Relaxed structures from a DFT study of the step N-H* + HfCl4 → N-HfCl3* + HCl on AlN(10-10), with one NH2 on each top Al and one H on each top N

They can include metastable forms, forms that only their symmetry keeps from distorting, and reference structures, such as a clean host or a free molecule. Many lattices were held, and may come from another functional. Learned potentials proposed many of the starting structures, and made any amorphous part.

A slab (48 Al, 36 H and 60 N atoms), relaxed in rev-vdW-DF2 with the first 72 atoms held:
144
Lattice="10.556 0 0 -4.6852 8.7729 0 0 0 24" pbc="T T F"
H 1.182 0.505 4.75
H 3.919 1.971 4.75
H 6.657 3.428 4.75
H -1.161 4.895 4.75
H 1.577 6.352 4.75
H 4.315 7.818 4.75
H 2.739 0.37 5.226
H 5.476 1.83 5.225
H 8.215 3.294 5.226
H 0.396 4.754 5.226
H 3.135 6.218 5.226
H 5.872 7.679 5.226
N 1.778 0.233 5.52
N 4.515 1.695 5.52
N 7.253 3.156 5.521
N -0.566 4.62 5.52
N 2.173 6.081 5.521
N 4.91 7.544 5.52
H 8.093 1.277 6.415
H 0.274 2.738 6.415
H 3.012 4.201 6.415
H 5.75 5.662 6.415
H -2.068 7.125 6.415
H 0.67 8.586 6.415
Al 1.391 0.721 7.24
Al 4.128 2.183 7.24
Al 6.866 3.645 7.24
Al -0.952 5.107 7.24
Al 1.786 6.569 7.24
Al 4.524 8.031 7.24
N 8.298 0.921 7.357
N 0.48 2.384 7.357
N 3.218 3.846 7.357
N 5.956 5.308 7.357
N -1.863 6.77 7.357
N 0.875 8.232 7.357
Al 6.633 0.752 8.207
N 3.023 0.95 8.173
Al 9.371 2.214 8.207
N 5.761 2.412 8.173
Al 1.553 3.676 8.207
N -2.057 3.875 8.173
Al 4.29 5.138 8.207
N 0.681 5.337 8.173
Al 7.028 6.6 8.207
N 3.418 6.799 8.173
Al -0.79 8.062 8.207
N -4.4 8.261 8.173
Al 0.003 0.001 9.963
N 6.924 0.212 9.982
Al 2.741 1.463 9.963
N -0.894 1.674 9.982
Al 5.479 2.925 9.963
N 1.843 3.136 9.982
Al -2.339 4.387 9.963
N 4.581 4.598 9.982
Al 0.398 5.849 9.963
N -3.237 6.06 9.982
Al 3.136 7.311 9.963
N -0.499 7.522 9.982
Al 5.278 0.001 10.881
N 1.648 0.213 10.866
Al 8.016 1.463 10.881
N 4.386 1.676 10.866
Al 0.198 2.925 10.881
N 7.124 3.138 10.866
Al 2.936 4.387 10.881
N -0.694 4.6 10.866
Al 5.673 5.849 10.881
N 2.043 6.062 10.866
Al -2.145 7.311 10.881
N 4.781 7.524 10.866
Al 1.371 0.729 12.668
N 8.294 0.946 12.681
Al 4.108 2.192 12.668
N 0.476 2.408 12.681
Al 6.846 3.653 12.668
N 3.214 3.87 12.681
Al -0.972 5.116 12.668
N 5.952 5.332 12.681
Al 1.765 6.578 12.668
N -1.866 6.794 12.681
Al 4.503 8.04 12.668
N 0.872 8.257 12.681
Al 6.652 0.729 13.597
N 3.014 0.944 13.58
Al -1.166 2.191 13.598
N 5.752 2.406 13.58
Al 1.571 3.653 13.597
N -2.066 3.868 13.58
Al 4.309 5.116 13.597
N 0.672 5.33 13.58
Al -3.509 6.577 13.597
N 3.409 6.792 13.58
Al -0.771 8.039 13.597
N -4.409 8.254 13.58
Al 10.544 0.017 15.365
N 6.931 0.223 15.398
Al 2.725 1.479 15.365
N -0.887 1.685 15.398
Al 5.463 2.942 15.365
N 1.851 3.147 15.398
Al 8.201 4.404 15.364
N 4.589 4.609 15.398
Al 0.383 5.866 15.365
N -3.229 6.071 15.398
Al 3.12 7.329 15.365
N -0.491 7.533 15.398
N 1.649 0.193 16.234
N 4.387 1.656 16.234
N 7.125 3.118 16.233
N -0.693 4.579 16.233
N 2.044 6.042 16.234
N 4.782 7.504 16.233
Al 8.038 1.452 16.346
Al 0.22 2.913 16.346
Al 2.958 4.376 16.346
Al 5.696 5.838 16.346
Al -2.122 7.3 16.346
Al 0.615 8.762 16.346
H 1.43 0.564 17.18
H 4.168 2.027 17.18
H 6.906 3.489 17.18
H -0.912 4.95 17.18
H 1.825 6.413 17.18
H 4.564 7.874 17.18
N 8.433 0.943 18.074
N 0.616 2.404 18.074
N 3.352 3.866 18.074
N 6.09 5.328 18.074
N -1.729 6.792 18.075
N 1.009 8.253 18.074
H 9.405 1.091 18.367
H 1.589 2.552 18.366
H 4.325 4.01 18.365
H 7.063 5.474 18.365
H -0.756 6.936 18.367
H 1.982 8.401 18.366
H 7.834 1.238 18.848
H 0.018 2.698 18.849
H 2.755 4.163 18.849
H 5.493 5.625 18.849
H -2.327 7.091 18.849
H 0.411 8.548 18.849

A slab (48 Al, 36 H and 60 N atoms), relaxed in PBEsol with the first 72 atoms held:
144
Lattice="10.556 0 0 -4.6852 8.7729 0 0 0 24" pbc="T T F"
H 1.182 0.505 4.75
H 3.919 1.971 4.75
H 6.657 3.428 4.75
H -1.161 4.895 4.75
H 1.577 6.352 4.75
H 4.315 7.818 4.75
H 2.739 0.37 5.226
H 5.476 1.83 5.225
H 8.215 3.294 5.226
H 0.396 4.754 5.226
H 3.135 6.218 5.226
H 5.872 7.679 5.226
N 1.778 0.233 5.52
N 4.515 1.695 5.52
N 7.253 3.156 5.521
N -0.566 4.62 5.52
N 2.173 6.081 5.521
N 4.91 7.544 5.52
H 8.093 1.277 6.415
H 0.274 2.738 6.415
H 3.012 4.201 6.415
H 5.75 5.662 6.415
H -2.068 7.125 6.415
H 0.67 8.586 6.415
Al 1.391 0.721 7.24
Al 4.128 2.183 7.24
Al 6.866 3.645 7.24
Al -0.952 5.107 7.24
Al 1.786 6.569 7.24
Al 4.524 8.031 7.24
N 8.298 0.921 7.357
N 0.48 2.384 7.357
N 3.218 3.846 7.357
N 5.956 5.308 7.357
N -1.863 6.77 7.357
N 0.875 8.232 7.357
Al 6.633 0.752 8.207
N 3.023 0.95 8.173
Al 9.371 2.214 8.207
N 5.761 2.412 8.173
Al 1.553 3.676 8.207
N -2.057 3.875 8.173
Al 4.29 5.138 8.207
N 0.681 5.337 8.173
Al 7.028 6.6 8.207
N 3.418 6.799 8.173
Al -0.79 8.062 8.207
N -4.4 8.261 8.173
Al 0.003 0.001 9.963
N 6.924 0.212 9.982
Al 2.741 1.463 9.963
N -0.894 1.674 9.982
Al 5.479 2.925 9.963
N 1.843 3.136 9.982
Al -2.339 4.387 9.963
N 4.581 4.598 9.982
Al 0.398 5.849 9.963
N -3.237 6.06 9.982
Al 3.136 7.311 9.963
N -0.499 7.522 9.982
Al 5.278 0.001 10.881
N 1.648 0.213 10.866
Al 8.016 1.463 10.881
N 4.386 1.676 10.866
Al 0.198 2.925 10.881
N 7.124 3.138 10.866
Al 2.936 4.387 10.881
N -0.694 4.6 10.866
Al 5.673 5.849 10.881
N 2.043 6.062 10.866
Al -2.145 7.311 10.881
N 4.781 7.524 10.866
Al 1.37 0.73 12.663
N 8.295 0.945 12.676
Al 4.107 2.192 12.663
N 0.477 2.407 12.676
Al 6.845 3.654 12.663
N 3.214 3.87 12.676
Al -0.973 5.116 12.663
N 5.952 5.332 12.676
Al 1.765 6.578 12.663
N -1.866 6.794 12.676
Al 4.503 8.04 12.663
N 0.872 8.256 12.676
Al 6.651 0.73 13.585
N 3.015 0.943 13.569
Al -1.166 2.191 13.585
N 5.752 2.405 13.569
Al 1.571 3.653 13.585
N -2.066 3.867 13.569
Al 4.308 5.116 13.585
N 0.672 5.329 13.568
Al -3.509 6.578 13.586
N 3.409 6.792 13.569
Al -0.772 8.04 13.585
N -4.408 8.254 13.569
Al 10.544 0.017 15.35
Al 2.725 1.479 15.349
Al 5.463 2.942 15.35
Al 8.201 4.403 15.35
Al 0.383 5.865 15.349
Al 3.12 7.328 15.349
N 6.931 0.224 15.381
N -0.887 1.685 15.382
N 1.851 3.147 15.381
N 4.588 4.61 15.382
N -3.23 6.072 15.382
N -0.492 7.534 15.382
N 1.649 0.194 16.218
N 4.386 1.657 16.218
N 7.124 3.119 16.218
N -0.694 4.581 16.218
N 2.043 6.044 16.217
N 4.781 7.505 16.217
Al 8.036 1.454 16.321
Al 0.218 2.916 16.321
Al 2.955 4.378 16.322
Al 5.693 5.84 16.322
Al -2.124 7.302 16.321
Al 0.613 8.765 16.321
H 1.416 0.59 17.155
H 4.153 2.051 17.156
H 6.891 3.513 17.156
H -0.927 4.975 17.156
H 1.81 6.439 17.155
H 4.549 7.9 17.155
N 8.455 0.918 18.034
N 0.639 2.378 18.033
N 3.377 3.843 18.034
N 6.116 5.303 18.033
N -1.704 6.766 18.034
N 1.033 8.229 18.034
H 9.435 1.094 18.3
H 1.618 2.557 18.299
H 4.358 4.016 18.297
H 7.096 5.479 18.297
H -0.723 6.936 18.297
H 2.014 8.402 18.298
H 7.871 1.208 18.821
H 0.054 2.665 18.822
H 2.796 4.136 18.823
H 5.532 5.591 18.822
H -2.285 7.06 18.822
H 0.451 8.52 18.822

A slab (48 Al, 36 H and 60 N atoms), relaxed in HSE06-D3(BJ) with the first 72 atoms held:
144
Lattice="10.556 0 0 -4.6852 8.7729 0 0 0 24" pbc="T T F"
H 1.182 0.505 4.75
H 3.919 1.971 4.75
H 6.657 3.428 4.75
H -1.161 4.895 4.75
H 1.577 6.352 4.75
H 4.315 7.818 4.75
H 2.739 0.37 5.226
H 5.476 1.83 5.225
H 8.215 3.294 5.226
H 0.396 4.754 5.226
H 3.135 6.218 5.226
H 5.872 7.679 5.226
N 1.778 0.233 5.52
N 4.515 1.695 5.52
N 7.253 3.156 5.521
N -0.566 4.62 5.52
N 2.173 6.081 5.521
N 4.91 7.544 5.52
H 8.093 1.277 6.415
H 0.274 2.738 6.415
H 3.012 4.201 6.415
H 5.75 5.662 6.415
H -2.068 7.125 6.415
H 0.67 8.586 6.415
Al 1.391 0.721 7.24
Al 4.128 2.183 7.24
Al 6.866 3.645 7.24
Al -0.952 5.107 7.24
Al 1.786 6.569 7.24
Al 4.524 8.031 7.24
N 8.298 0.921 7.357
N 0.48 2.384 7.357
N 3.218 3.846 7.357
N 5.956 5.308 7.357
N -1.863 6.77 7.357
N 0.875 8.232 7.357
Al 6.633 0.752 8.207
N 3.023 0.95 8.173
Al 9.371 2.214 8.207
N 5.761 2.412 8.173
Al 1.553 3.676 8.207
N -2.057 3.875 8.173
Al 4.29 5.138 8.207
N 0.681 5.337 8.173
Al 7.028 6.6 8.207
N 3.418 6.799 8.173
Al -0.79 8.062 8.207
N -4.4 8.261 8.173
Al 0.003 0.001 9.963
N 6.924 0.212 9.982
Al 2.741 1.463 9.963
N -0.894 1.674 9.982
Al 5.479 2.925 9.963
N 1.843 3.136 9.982
Al -2.339 4.387 9.963
N 4.581 4.598 9.982
Al 0.398 5.849 9.963
N -3.237 6.06 9.982
Al 3.136 7.311 9.963
N -0.499 7.522 9.982
Al 5.278 0.001 10.881
N 1.648 0.213 10.866
Al 8.016 1.463 10.881
N 4.386 1.676 10.866
Al 0.198 2.925 10.881
N 7.124 3.138 10.866
Al 2.936 4.387 10.881
N -0.694 4.6 10.866
Al 5.673 5.849 10.881
N 2.043 6.062 10.866
Al -2.145 7.311 10.881
N 4.781 7.524 10.866
Al 1.368 0.734 12.639
Al 4.106 2.196 12.64
Al 6.844 3.659 12.639
Al -0.975 5.121 12.639
Al 1.763 6.583 12.64
Al 4.501 8.045 12.639
N 8.296 0.943 12.656
N 0.478 2.405 12.656
N 3.215 3.868 12.656
N 5.953 5.33 12.656
N -1.865 6.792 12.656
N 0.873 8.254 12.657
Al 6.649 0.735 13.542
N 3.015 0.942 13.523
Al -1.17 2.197 13.542
N 5.753 2.404 13.523
Al 1.568 3.659 13.542
N -2.065 3.867 13.523
Al 4.306 5.121 13.542
N 0.673 5.329 13.523
Al -3.513 6.583 13.542
N 3.411 6.791 13.523
Al -0.775 8.045 13.542
N -4.408 8.253 13.523
Al 10.541 0.024 15.288
N 6.932 0.219 15.321
Al 2.723 1.485 15.287
N -0.887 1.682 15.321
Al 5.461 2.947 15.287
N 1.851 3.144 15.321
Al 8.198 4.41 15.288
N 4.589 4.606 15.321
Al 0.381 5.872 15.288
N -3.229 6.068 15.321
Al 3.119 7.334 15.288
N -0.491 7.53 15.321
N 1.65 0.194 16.131
N 4.389 1.655 16.131
N 7.126 3.117 16.131
N -0.692 4.58 16.132
N 2.046 6.041 16.131
N 4.783 7.504 16.132
Al 8.035 1.455 16.242
Al 0.216 2.917 16.242
Al 2.955 4.378 16.242
Al 5.692 5.841 16.243
Al -2.127 7.304 16.242
Al 0.612 8.765 16.242
H 1.444 0.551 17.07
H 4.182 2.011 17.07
H 6.919 3.475 17.071
H -0.899 4.936 17.072
H 1.84 6.398 17.071
H 4.577 7.86 17.071
N 8.417 0.958 17.959
N 0.598 2.421 17.959
N 3.338 3.883 17.959
N 6.077 5.345 17.959
N -1.745 6.806 17.959
N 0.995 8.268 17.959
H 7.036 5.497 18.25
H 9.376 1.106 18.251
H 1.558 2.572 18.251
H 4.298 4.032 18.251
H -0.785 6.955 18.251
H 1.955 8.417 18.251
H 7.818 1.238 18.723
H -0.001 2.699 18.723
H 2.74 4.162 18.724
H 5.478 5.621 18.724
H -2.344 7.086 18.723
H 0.396 8.547 18.723

A slab (48 Al, 3 Cl, 35 H, 1 Hf and 60 N atoms), relaxed in r2SCAN+rVV10 with the first 72 atoms held:
147
Lattice="10.556 0 0 -4.6852 8.7729 0 0 0 27" pbc="T T F"
H 1.182 0.505 4.75
H 3.92 1.971 4.75
H 6.657 3.428 4.75
H -1.161 4.895 4.75
H 1.577 6.352 4.75
H 4.315 7.818 4.75
H 2.739 0.37 5.226
H 5.476 1.83 5.225
H 8.215 3.294 5.226
H 0.396 4.754 5.226
H 3.135 6.218 5.226
H 5.872 7.679 5.226
N 1.778 0.233 5.52
N 4.515 1.695 5.52
N 7.253 3.156 5.52
N -0.566 4.62 5.52
N 2.173 6.081 5.521
N 4.91 7.544 5.52
H 8.093 1.277 6.415
H 0.274 2.738 6.415
H 3.012 4.201 6.415
H 5.75 5.662 6.415
H -2.068 7.125 6.415
H 0.67 8.586 6.415
Al 1.391 0.721 7.24
Al 4.128 2.183 7.24
Al 6.866 3.645 7.24
Al -0.952 5.107 7.24
Al 1.786 6.569 7.24
Al 4.524 8.031 7.24
N 8.298 0.921 7.358
N 0.48 2.384 7.357
N 3.218 3.846 7.357
N 5.956 5.308 7.357
N -1.863 6.77 7.357
N 0.875 8.232 7.357
Al 6.633 0.752 8.207
N 3.023 0.95 8.173
Al 9.371 2.214 8.207
N 5.761 2.412 8.173
Al 1.553 3.676 8.207
N -2.057 3.875 8.173
Al 4.29 5.138 8.207
N 0.681 5.337 8.173
Al 7.028 6.6 8.207
N 3.418 6.799 8.173
Al -0.79 8.062 8.207
N -4.4 8.261 8.173
Al 0.003 0.001 9.963
N 6.924 0.212 9.982
Al 2.741 1.463 9.963
N -0.894 1.674 9.982
Al 5.479 2.925 9.963
N 1.844 3.136 9.982
Al -2.339 4.387 9.963
N 4.581 4.598 9.982
Al 0.398 5.849 9.963
N -3.237 6.06 9.982
Al 3.136 7.311 9.963
N -0.499 7.522 9.982
Al 5.278 0.001 10.881
N 1.648 0.214 10.866
Al 8.016 1.463 10.881
N 4.386 1.676 10.866
Al 0.198 2.925 10.881
N 7.124 3.138 10.866
Al 2.936 4.387 10.881
N -0.694 4.6 10.866
Al 5.673 5.849 10.881
N 2.043 6.062 10.866
Al -2.145 7.311 10.881
N 4.781 7.524 10.866
Al 1.37 0.732 12.656
N 8.297 0.945 12.662
Al 4.109 2.197 12.654
N 0.476 2.406 12.668
Al 6.846 3.658 12.659
N 3.214 3.869 12.668
Al -0.973 5.118 12.656
N 5.952 5.33 12.672
Al 1.767 6.579 12.656
N -1.868 6.791 12.669
Al 4.504 8.042 12.654
N 0.872 8.252 12.668
Al 6.652 0.736 13.558
N 3.021 0.942 13.552
Al -1.173 2.196 13.567
N 5.752 2.406 13.555
Al 1.569 3.656 13.569
N -2.063 3.874 13.562
Al 4.306 5.115 13.577
N 0.672 5.33 13.555
Al -3.513 6.578 13.573
N 3.415 6.79 13.551
Al -0.774 8.04 13.562
N -4.407 8.252 13.553
Al -0.014 0.029 15.326
N 6.936 0.22 15.335
Al 2.725 1.492 15.323
N 9.655 1.677 15.347
Al 5.469 2.949 15.335
Al 8.202 4.404 15.346
Al 0.391 5.86 15.333
Al 3.127 7.332 15.325
N 1.849 3.14 15.352
N 4.584 4.597 15.366
N -3.228 6.069 15.371
N -0.501 7.517 15.359
N 1.656 0.206 16.164
N 4.396 1.647 16.177
N 7.13 3.112 16.181
N -0.685 4.58 16.192
N 2.058 6.039 16.166
N 4.794 7.506 16.176
Al 0.624 8.749 16.243
Al 8.03 1.451 16.292
Al 0.214 2.89 16.284
Al 2.946 4.368 16.308
Al 5.686 5.827 16.307
Al -2.143 7.327 16.255
H 1.421 0.61 17.091
H 6.928 3.516 17.113
H 1.857 6.392 17.111
H 4.573 7.81 17.132
H 4.242 1.889 17.16
H -0.749 4.825 17.188
N 8.269 0.923 18.025
N 0.508 2.27 17.966
N 5.976 5.23 18.001
N 0.976 8.245 17.963
N 3.157 4.06 18.078
N -1.978 7.05 18.129
H 1.951 8.49 18.202
H 9.215 0.83 18.377
H 1.357 2.628 18.393
H 5.117 4.832 18.387
H -2.136 6.074 18.377
H -2.756 7.568 18.541
H 3.479 3.234 18.566
H -0.218 2.393 18.662
H 2.568 4.568 18.732
H 6.395 5.777 18.74
H 7.726 1.336 18.775
Hf -0.176 7.712 19.445
Cl 0.033 5.285 19.57
Cl 3.078 0.851 19.78
Cl 1.2 8.089 21.319

A slab (48 Al, 3 Cl, 35 H, 1 Hf and 60 N atoms), relaxed in rev-vdW-DF2 with the first 72 atoms held:
147
Lattice="10.556 0 0 -4.6852 8.7729 0 0 0 27" pbc="T T F"
H 1.182 0.505 4.75
H 3.92 1.971 4.75
H 6.657 3.428 4.75
H -1.161 4.895 4.75
H 1.577 6.352 4.75
H 4.315 7.818 4.75
H 2.739 0.37 5.226
H 5.476 1.83 5.225
H 8.215 3.294 5.226
H 0.396 4.754 5.226
H 3.135 6.218 5.226
H 5.872 7.679 5.226
N 1.778 0.233 5.52
N 4.515 1.695 5.52
N 7.253 3.156 5.52
N -0.566 4.62 5.52
N 2.173 6.081 5.521
N 4.91 7.544 5.52
H 8.093 1.277 6.415
H 0.274 2.738 6.415
H 3.012 4.201 6.415
H 5.75 5.662 6.415
H -2.068 7.125 6.415
H 0.67 8.586 6.415
Al 1.391 0.721 7.24
Al 4.128 2.183 7.24
Al 6.866 3.645 7.24
Al -0.952 5.107 7.24
Al 1.786 6.569 7.24
Al 4.524 8.031 7.24
N 8.298 0.921 7.358
N 0.48 2.384 7.357
N 3.218 3.846 7.357
N 5.956 5.308 7.357
N -1.863 6.77 7.357
N 0.875 8.232 7.357
Al 6.633 0.752 8.207
N 3.023 0.95 8.173
Al 9.371 2.214 8.207
N 5.761 2.412 8.173
Al 1.553 3.676 8.207
N -2.057 3.875 8.173
Al 4.29 5.138 8.207
N 0.681 5.337 8.173
Al 7.028 6.6 8.207
N 3.418 6.799 8.173
Al -0.79 8.062 8.207
N -4.4 8.261 8.173
Al 0.003 0.001 9.963
N 6.924 0.212 9.982
Al 2.741 1.463 9.963
N -0.894 1.674 9.982
Al 5.479 2.925 9.963
N 1.844 3.136 9.982
Al -2.339 4.387 9.963
N 4.581 4.598 9.982
Al 0.398 5.849 9.963
N -3.237 6.06 9.982
Al 3.136 7.311 9.963
N -0.499 7.522 9.982
Al 5.278 0.001 10.881
N 1.648 0.214 10.866
Al 8.016 1.463 10.881
N 4.386 1.676 10.866
Al 0.198 2.925 10.881
N 7.124 3.138 10.866
Al 2.936 4.387 10.881
N -0.694 4.6 10.866
Al 5.673 5.849 10.881
N 2.043 6.062 10.866
Al -2.145 7.311 10.881
N 4.781 7.524 10.866
Al 1.371 0.729 12.67
N 8.296 0.947 12.674
Al 4.11 2.194 12.668
N 0.475 2.407 12.68
Al 6.847 3.655 12.673
N 3.213 3.87 12.68
Al -0.973 5.116 12.67
N 5.951 5.331 12.685
Al 1.768 6.576 12.67
N -1.87 6.793 12.682
Al 4.504 8.039 12.667
N 0.871 8.254 12.68
Al 6.653 0.733 13.585
N 3.021 0.943 13.58
Al -1.171 2.193 13.595
N 5.751 2.407 13.584
Al 1.571 3.652 13.595
N -2.064 3.875 13.591
Al 4.308 5.11 13.604
N 0.67 5.33 13.582
Al -3.512 6.575 13.602
N 3.414 6.79 13.578
Al -0.773 8.036 13.59
N 6.148 8.252 13.581
Al -0.014 0.025 15.364
N 6.936 0.223 15.373
Al 2.727 1.487 15.361
N 9.653 1.68 15.387
Al 5.472 2.945 15.375
N 1.848 3.143 15.391
Al 8.203 4.4 15.386
N 4.582 4.599 15.406
Al 0.392 5.855 15.371
N -3.231 6.071 15.413
Al 3.128 7.328 15.362
N -0.503 7.518 15.398
N 1.653 0.209 16.22
N 4.395 1.647 16.236
N 7.128 3.115 16.242
N 2.056 6.041 16.222
N 4.791 7.508 16.235
Al 8.03 1.451 16.348
Al 0.216 2.887 16.338
N -0.685 4.581 16.252
Al -2.142 7.326 16.314
Al 0.626 8.744 16.299
Al 2.947 4.366 16.364
Al 5.686 5.825 16.364
H 1.403 0.626 17.151
H 4.236 1.899 17.226
H 6.917 3.537 17.178
H 1.845 6.415 17.169
H 4.56 7.822 17.195
H -0.754 4.838 17.254
N 0.52 2.247 18.027
N 0.996 8.225 18.024
N 8.268 0.912 18.094
N 3.161 4.056 18.147
N 5.982 5.207 18.065
N -1.973 7.053 18.202
H 1.981 8.489 18.256
H 9.222 0.806 18.447
H 1.376 2.616 18.454
H 5.109 4.812 18.451
H -2.138 6.071 18.459
H 3.479 3.217 18.637
H -2.751 7.586 18.619
H -0.213 2.378 18.728
H 7.733 1.358 18.846
H 2.569 4.572 18.804
H 6.402 5.765 18.809
Hf -0.151 7.701 19.524
Cl 0.022 5.263 19.651
Cl 3.112 0.852 19.88
Cl 1.257 8.066 21.385

A slab (48 Al, 3 Cl, 35 H, 1 Hf and 60 N atoms), relaxed in PBEsol with the first 72 atoms held:
147
Lattice="10.556 0 0 -4.6852 8.7729 0 0 0 27" pbc="T T F"
H 1.182 0.505 4.75
H 3.92 1.971 4.75
H 6.657 3.428 4.75
H -1.161 4.895 4.75
H 1.577 6.352 4.75
H 4.315 7.818 4.75
H 2.739 0.37 5.226
H 5.476 1.83 5.225
H 8.215 3.294 5.226
H 0.396 4.754 5.226
H 3.135 6.218 5.226
H 5.872 7.679 5.226
N 1.778 0.233 5.52
N 4.515 1.695 5.52
N 7.253 3.156 5.52
N -0.566 4.62 5.52
N 2.173 6.081 5.521
N 4.91 7.544 5.52
H 8.093 1.277 6.415
H 0.274 2.738 6.415
H 3.012 4.201 6.415
H 5.75 5.662 6.415
H -2.068 7.125 6.415
H 0.67 8.586 6.415
Al 1.391 0.721 7.24
Al 4.128 2.183 7.24
Al 6.866 3.645 7.24
Al -0.952 5.107 7.24
Al 1.786 6.569 7.24
Al 4.524 8.031 7.24
N 8.298 0.921 7.358
N 0.48 2.384 7.357
N 3.218 3.846 7.357
N 5.956 5.308 7.357
N -1.863 6.77 7.357
N 0.875 8.232 7.357
Al 6.633 0.752 8.207
N 3.023 0.95 8.173
Al 9.371 2.214 8.207
N 5.761 2.412 8.173
Al 1.553 3.676 8.207
N -2.057 3.875 8.173
Al 4.29 5.138 8.207
N 0.681 5.337 8.173
Al 7.028 6.6 8.207
N 3.418 6.799 8.173
Al -0.79 8.062 8.207
N -4.4 8.261 8.173
Al 0.003 0.001 9.963
N 6.924 0.212 9.982
Al 2.741 1.463 9.963
N -0.894 1.674 9.982
Al 5.479 2.925 9.963
N 1.844 3.136 9.982
Al -2.339 4.387 9.963
N 4.581 4.598 9.982
Al 0.398 5.849 9.963
N -3.237 6.06 9.982
Al 3.136 7.311 9.963
N -0.499 7.522 9.982
Al 5.278 0.001 10.881
N 1.648 0.214 10.866
Al 8.016 1.463 10.881
N 4.386 1.676 10.866
Al 0.198 2.925 10.881
N 7.124 3.138 10.866
Al 2.936 4.387 10.881
N -0.694 4.6 10.866
Al 5.673 5.849 10.881
N 2.043 6.062 10.866
Al -2.145 7.311 10.881
N 4.781 7.524 10.866
Al 1.371 0.729 12.665
N 8.296 0.946 12.668
Al 4.109 2.194 12.662
N 0.476 2.407 12.675
Al 6.847 3.656 12.668
N 3.213 3.869 12.674
Al -0.972 5.117 12.664
N 5.952 5.331 12.68
Al 1.768 6.577 12.664
N -1.868 6.793 12.678
Al 4.505 8.04 12.661
N 0.871 8.253 12.676
Al 6.653 0.734 13.573
N 3.022 0.941 13.569
Al -1.172 2.194 13.581
N 5.751 2.407 13.572
Al 1.571 3.653 13.584
N -2.064 3.876 13.58
Al 4.307 5.111 13.592
N 0.671 5.33 13.571
Al -3.511 6.575 13.591
N 3.414 6.789 13.565
Al -0.773 8.036 13.582
N 6.148 8.251 13.569
Al -0.014 0.024 15.348
Al 2.729 1.486 15.346
Al 3.13 7.328 15.345
N 6.939 0.224 15.355
N 9.652 1.679 15.368
Al 5.472 2.945 15.359
N 1.851 3.143 15.374
Al 8.204 4.401 15.373
N 4.579 4.598 15.387
Al 0.393 5.854 15.356
N -3.229 6.074 15.399
N -0.502 7.519 15.39
N 1.65 0.214 16.204
N 4.398 1.645 16.217
N 7.127 3.119 16.225
N -0.683 4.579 16.232
N 2.057 6.043 16.204
N 4.792 7.507 16.216
Al 8.028 1.457 16.321
Al 0.216 2.887 16.307
Al 2.946 4.367 16.343
Al 5.685 5.824 16.336
Al -2.146 7.333 16.295
Al 0.632 8.746 16.278
H 1.386 0.655 17.128
H 6.892 3.571 17.149
H 1.837 6.431 17.147
H 4.234 1.892 17.208
H -0.734 4.835 17.239
H 4.547 7.836 17.17
N 0.534 2.23 17.986
N 5.973 5.16 18.017
N 1.042 8.231 17.998
N 8.289 0.889 18.054
N 3.17 4.05 18.123
N -1.981 7.062 18.183
H 2.036 8.509 18.199
H 9.262 0.824 18.373
H 1.401 2.609 18.391
H 5.077 4.773 18.376
H -2.15 6.079 18.441
H 3.456 3.193 18.606
H -2.752 7.61 18.595
H -0.185 2.373 18.701
H 7.77 1.338 18.815
H 2.565 4.565 18.773
H 6.389 5.698 18.778
Hf -0.153 7.703 19.445
Cl 0.044 5.272 19.516
Cl 3.163 0.891 19.743
Cl 1.092 7.991 21.413
